Relaxed structures from a DFT study of acac adsorbed on Al/Rh-terminated RhAl(110)

They can include metastable forms and reference structures, such as a clean host or a free molecule. Learned potentials proposed many of the starting structures, and made any amorphous part.

A slab (Al32C5H7O2Rh32), relaxed in rev-vdW-DF2 with the first 32 atoms held:
78
Lattice="10.3569 0 0 -3.4523 9.7646 0 0 0 25" pbc="T T F"
Rh 0.863 1.221 6
Al 3.452 1.221 6
Rh 6.042 1.221 6
Al 8.631 1.221 6
Al 0 3.662 6
Rh 2.589 3.662 6
Al 5.178 3.662 6
Rh 7.768 3.662 6
Rh -0.863 6.103 6
Al 1.726 6.103 6
Rh 4.315 6.103 6
Al 6.905 6.103 6
Al -1.726 8.544 6
Rh 0.863 8.544 6
Al 3.452 8.544 6
Rh 6.042 8.544 6
Al 0 0 8.114
Rh 2.589 0 8.114
Al 5.178 0 8.114
Rh 7.768 0 8.114
Rh -0.863 2.441 8.114
Al 1.726 2.441 8.114
Rh 4.315 2.441 8.114
Al 6.905 2.441 8.114
Al -1.726 4.882 8.114
Rh 0.863 4.882 8.114
Al 3.452 4.882 8.114
Rh 6.042 4.882 8.114
Rh -2.589 7.324 8.114
Al 0 7.324 8.114
Rh 2.589 7.324 8.114
Al 5.179 7.324 8.114
Rh 0.863 1.221 10.185
Al 3.448 1.22 10.236
Rh 6.041 1.222 10.172
Al 8.636 1.225 10.235
Al -0.002 3.656 10.235
Rh 2.591 3.666 10.205
Al 5.17 3.664 10.239
Rh 7.771 3.659 10.174
Rh -0.864 6.104 10.172
Al 1.73 6.094 10.236
Rh 4.315 6.103 10.241
Al 6.9 6.11 10.239
Al -1.727 8.549 10.236
Rh 0.858 8.548 10.172
Al 3.462 8.544 10.236
Rh 6.039 8.541 10.204
Rh 7.771 0.024 12.227
Rh 4.311 2.425 12.231
Rh 0.842 4.872 12.227
Rh 6.059 4.869 12.219
Rh -2.575 7.334 12.232
Rh 2.562 7.343 12.207
Rh -0.859 9.761 12.249
Rh 9.49 2.445 12.251
Al 0.01 0.014 12.435
Al 5.176 0.006 12.41
Al 1.716 2.427 12.434
Al 6.906 2.44 12.415
Al -1.724 4.882 12.415
Al -0.006 7.324 12.411
Al 3.445 4.861 12.658
Al 5.199 7.34 12.651
O 3.407 4.977 14.488
O 5.032 7.272 14.475
H 4.425 9.693 15.398
H 0.968 4.7 15.518
C 2.92 5.522 15.545
C 4.345 7.581 15.518
C 3.344 6.759 16.056
C 4.659 8.907 16.14
C 1.821 4.76 16.22
H 5.74 8.978 16.335
H 2.147 3.725 16.401
H 2.851 7.112 16.961
H 4.096 9.092 17.062
H 1.492 5.221 17.158

A slab (Al32C5H7O2Rh32), relaxed in rev-vdW-DF2 with the first 32 atoms held:
78
Lattice="10.3569 0 0 -3.4523 9.7646 0 0 0 25" pbc="T T F"
Rh 0.863 1.221 6
Al 3.452 1.221 6
Rh 6.042 1.221 6
Al 8.631 1.221 6
Al 0 3.662 6
Rh 2.589 3.662 6
Al 5.178 3.662 6
Rh 7.768 3.662 6
Rh -0.863 6.103 6
Al 1.726 6.103 6
Rh 4.315 6.103 6
Al 6.905 6.103 6
Al -1.726 8.544 6
Rh 0.863 8.544 6
Al 3.452 8.544 6
Rh 6.042 8.544 6
Al 0 0 8.114
Rh 2.589 0 8.114
Al 5.178 0 8.114
Rh 7.768 0 8.114
Rh -0.863 2.441 8.114
Al 1.726 2.441 8.114
Rh 4.315 2.441 8.114
Al 6.905 2.441 8.114
Al -1.726 4.882 8.114
Rh 0.863 4.882 8.114
Al 3.452 4.882 8.114
Rh 6.042 4.882 8.114
Rh -2.589 7.324 8.114
Al 0 7.324 8.114
Rh 2.589 7.324 8.114
Al 5.179 7.324 8.114
Rh 0.859 1.223 10.184
Al 3.451 1.217 10.235
Rh 6.071 1.195 10.237
Al 8.646 1.233 10.237
Al -0.004 3.656 10.24
Rh 2.57 3.661 10.16
Al 5.176 3.657 10.213
Rh 7.776 3.665 10.169
Rh -0.85 6.095 10.175
Rh 4.312 6.118 10.223
Al 6.908 6.113 10.24
Al -1.719 8.55 10.217
Rh 0.888 8.532 10.203
Rh 6.017 8.558 10.226
Al 1.719 6.094 10.254
Al 3.441 8.518 10.266
Rh 4.287 2.476 12.207
Rh 6.068 4.847 12.214
Rh -2.524 7.335 12.213
Rh -0.87 9.752 12.235
Rh 9.478 2.432 12.253
Rh 0.846 4.851 12.253
Al 3.426 4.861 12.325
Rh 2.604 7.32 12.349
Rh 4.351 9.647 12.322
Al 0.03 0 12.44
Al 1.716 2.413 12.447
Al 6.905 2.47 12.375
Al -1.712 4.888 12.425
Al 0.03 7.32 12.429
Al 5.079 0.045 12.489
Al 5.336 7.286 12.638
O 6.312 0.479 13.914
O 5.085 6.791 14.427
C 3.677 9.263 14.378
C 3.015 7.937 14.495
C 3.811 6.796 14.753
H 2.034 7.966 14.987
H 8.531 0.919 15.192
H 3.705 4.689 15.202
C 4.64 9.711 15.45
H 2.226 5.617 15.639
C 3.321 5.648 15.581
H 5.44 8.975 15.594
H 7.534 0.048 16.399
H 3.734 5.775 16.598

A slab (Al32C5H7O2Rh32), relaxed in rev-vdW-DF2 with the first 32 atoms held:
78
Lattice="10.3569 0 0 -3.4523 9.7646 0 0 0 25" pbc="T T F"
Rh 0.863 1.221 6
Al 3.452 1.221 6
Rh 6.042 1.221 6
Al 8.631 1.221 6
Al 0 3.662 6
Rh 2.589 3.662 6
Al 5.178 3.662 6
Rh 7.768 3.662 6
Rh -0.863 6.103 6
Al 1.726 6.103 6
Rh 4.315 6.103 6
Al 6.905 6.103 6
Al -1.726 8.544 6
Rh 0.863 8.544 6
Al 3.452 8.544 6
Rh 6.042 8.544 6
Al 0 0 8.114
Rh 2.589 0 8.114
Al 5.178 0 8.114
Rh 7.768 0 8.114
Rh -0.863 2.441 8.114
Al 1.726 2.441 8.114
Rh 4.315 2.441 8.114
Al 6.905 2.441 8.114
Al -1.726 4.882 8.114
Rh 0.863 4.882 8.114
Al 3.452 4.882 8.114
Rh 6.042 4.882 8.114
Rh -2.589 7.324 8.114
Al 0 7.324 8.114
Rh 2.589 7.324 8.114
Al 5.179 7.324 8.114
Al 3.45 1.22 10.232
Rh 6.044 1.217 10.186
Al 8.63 1.218 10.243
Al 0.005 3.674 10.231
Rh 2.585 3.663 10.185
Al 5.172 3.663 10.24
Rh 7.761 3.666 10.18
Rh -0.864 6.108 10.174
Al 1.727 6.109 10.236
Rh 4.307 6.098 10.178
Al 6.9 6.106 10.232
Al -1.728 8.546 10.237
Rh 0.872 8.537 10.172
Rh 6.034 8.56 10.229
Rh 0.851 1.226 10.261
Al 3.448 8.542 10.25
Rh 4.298 2.446 12.247
Rh 9.389 2.546 12.213
Rh 0.866 4.908 12.231
Rh 6.025 4.886 12.249
Rh 7.754 7.324 12.232
Rh -0.829 9.741 12.222
Rh 7.697 0.059 12.253
Rh 2.584 7.313 12.256
Al 6.847 2.476 12.424
Al 8.609 4.939 12.423
Al -0.005 7.322 12.437
Al 5.159 7.284 12.374
Al 1.71 9.76 12.43
Al 1.76 2.462 12.455
Al 3.442 4.878 12.462
Al 0.056 0.003 12.603
O 0.596 1.76 13.872
O 5.831 9.454 14.098
C 0.292 2.051 15.132
H 0.78 4.119 15.06
C 9.059 0.158 15.301
H 3.627 9.164 15.502
H 2.065 3.088 15.699
C 0.97 3.238 15.709
C 9.732 1.266 15.827
C 4.568 9.184 16.078
H 4.878 8.134 16.203
H 0.637 3.449 16.732
H 9.5 1.557 16.851
H 4.387 9.633 17.062

A slab (Al32C5H7O2Rh32), relaxed in rev-vdW-DF2 with the first 32 atoms held:
78
Lattice="10.3569 0 0 -3.4523 9.7646 0 0 0 25" pbc="T T F"
Rh 0.863 1.221 6
Al 3.452 1.221 6
Rh 6.042 1.221 6
Al 8.631 1.221 6
Al 0 3.662 6
Rh 2.589 3.662 6
Al 5.178 3.662 6
Rh 7.768 3.662 6
Rh -0.863 6.103 6
Al 1.726 6.103 6
Rh 4.315 6.103 6
Al 6.905 6.103 6
Al -1.726 8.544 6
Rh 0.863 8.544 6
Al 3.452 8.544 6
Rh 6.042 8.544 6
Al 0 0 8.114
Rh 2.589 0 8.114
Al 5.178 0 8.114
Rh 7.768 0 8.114
Rh -0.863 2.441 8.114
Al 1.726 2.441 8.114
Rh 4.315 2.441 8.114
Al 6.905 2.441 8.114
Al -1.726 4.882 8.114
Rh 0.863 4.882 8.114
Al 3.452 4.882 8.114
Rh 6.042 4.882 8.114
Rh -2.589 7.324 8.114
Al 0 7.324 8.114
Rh 2.589 7.324 8.114
Al 5.179 7.324 8.114
Rh 0.84 1.237 10.199
Al 3.453 1.22 10.213
Rh 7.796 3.62 10.238
Al 0.003 3.674 10.241
Rh 2.563 3.68 10.158
Al 5.18 3.659 10.22
Rh -0.851 6.102 10.173
Al 1.724 6.109 10.245
Rh 4.306 6.106 10.171
Al 6.915 6.085 10.222
Al -1.706 8.537 10.228
Rh 0.887 8.548 10.186
Rh 6.048 8.533 10.166
Rh 6.07 1.214 10.31
Al 8.608 1.185 10.273
Al 3.466 8.548 10.266
Rh 4.201 2.506 12.188
Rh 6.027 4.866 12.212
Rh -2.548 7.291 12.233
Rh 2.584 7.334 12.248
Rh -0.81 9.757 12.226
Rh 9.534 2.324 12.315
Rh 0.845 4.882 12.259
Al 1.709 2.434 12.419
Al 3.43 4.906 12.421
Al 8.619 4.899 12.382
Al 5.241 7.22 12.407
Al 0.017 7.332 12.445
Rh 4.559 9.569 12.41
Al -3.3 9.678 12.371
Al 5.18 0.066 12.511
Al 6.686 2.459 12.743
O 6.102 1.018 13.999
O 8.086 2.892 13.957
C 7.122 0.123 14.374
C 8.945 1.949 14.417
C 8.47 0.57 14.483
H 2.358 8.214 14.849
H 5.689 9.663 15.027
H -0.04 3.414 15.19
C 3.196 8.781 15.284
C -0.434 2.424 15.456
H 4.009 8.075 15.5
H 0.404 1.721 15.562
H 2.85 9.232 16.232
H 9.406 2.496 16.431

A slab (Al32C5H7O2Rh32), relaxed in rev-vdW-DF2 with the first 32 atoms held:
78
Lattice="10.3569 0 0 -3.4523 9.7646 0 0 0 25" pbc="T T F"
Rh 0.863 1.221 6
Al 3.452 1.221 6
Rh 6.042 1.221 6
Al 8.631 1.221 6
Al 0 3.662 6
Rh 2.589 3.662 6
Al 5.178 3.662 6
Rh 7.768 3.662 6
Rh -0.863 6.103 6
Al 1.726 6.103 6
Rh 4.315 6.103 6
Al 6.905 6.103 6
Al -1.726 8.544 6
Rh 0.863 8.544 6
Al 3.452 8.544 6
Rh 6.042 8.544 6
Al 0 0 8.114
Rh 2.589 0 8.114
Al 5.178 0 8.114
Rh 7.768 0 8.114
Rh -0.863 2.441 8.114
Al 1.726 2.441 8.114
Rh 4.315 2.441 8.114
Al 6.905 2.441 8.114
Al -1.726 4.882 8.114
Rh 0.863 4.882 8.114
Al 3.452 4.882 8.114
Rh 6.042 4.882 8.114
Rh -2.589 7.324 8.114
Al 0 7.324 8.114
Rh 2.589 7.324 8.114
Al 5.179 7.324 8.114
Al 3.457 1.23 10.235
Rh 6.049 1.217 10.17
Al 8.636 1.217 10.237
Al 0.002 3.661 10.238
Rh 2.591 3.659 10.193
Al 5.19 3.669 10.231
Rh 7.765 3.665 10.174
Rh -0.86 6.103 10.18
Al 1.729 6.101 10.238
Rh 4.314 6.096 10.181
Al 6.903 6.095 10.241
Al -1.731 8.545 10.248
Rh 0.859 8.545 10.183
Al 3.454 8.537 10.233
Rh 6.054 8.544 10.217
Rh 0.875 1.215 10.257
Rh 9.48 2.444 12.225
Rh 4.364 2.459 12.214
Rh 0.873 4.886 12.246
Rh -2.557 7.275 12.233
Rh 2.59 7.315 12.246
Rh -0.759 9.722 12.23
Rh 4.313 9.748 12.231
Rh 6.044 4.875 12.256
Al 6.92 2.439 12.432
Al 8.634 4.86 12.431
Al 0.027 7.297 12.418
Al 5.155 7.289 12.401
Al 1.775 9.762 12.41
Al 1.738 2.51 12.485
Al 3.463 4.886 12.454
Al 10.328 0.001 12.598
O 1.743 1.436 14.013
O 7.018 9.07 14.326
H 3.928 2.343 15.224
C 2.085 1.28 15.264
C -2.782 9.017 15.489
C 3.014 2.291 15.845
H 2.55 3.29 15.791
H 7.518 6.914 15.783
C 1.588 0.196 15.985
C 7.19 7.825 16.313
H 6.094 7.763 16.387
H 3.279 2.064 16.885
H 1.939 0.064 17.007
H -2.724 7.844 17.315
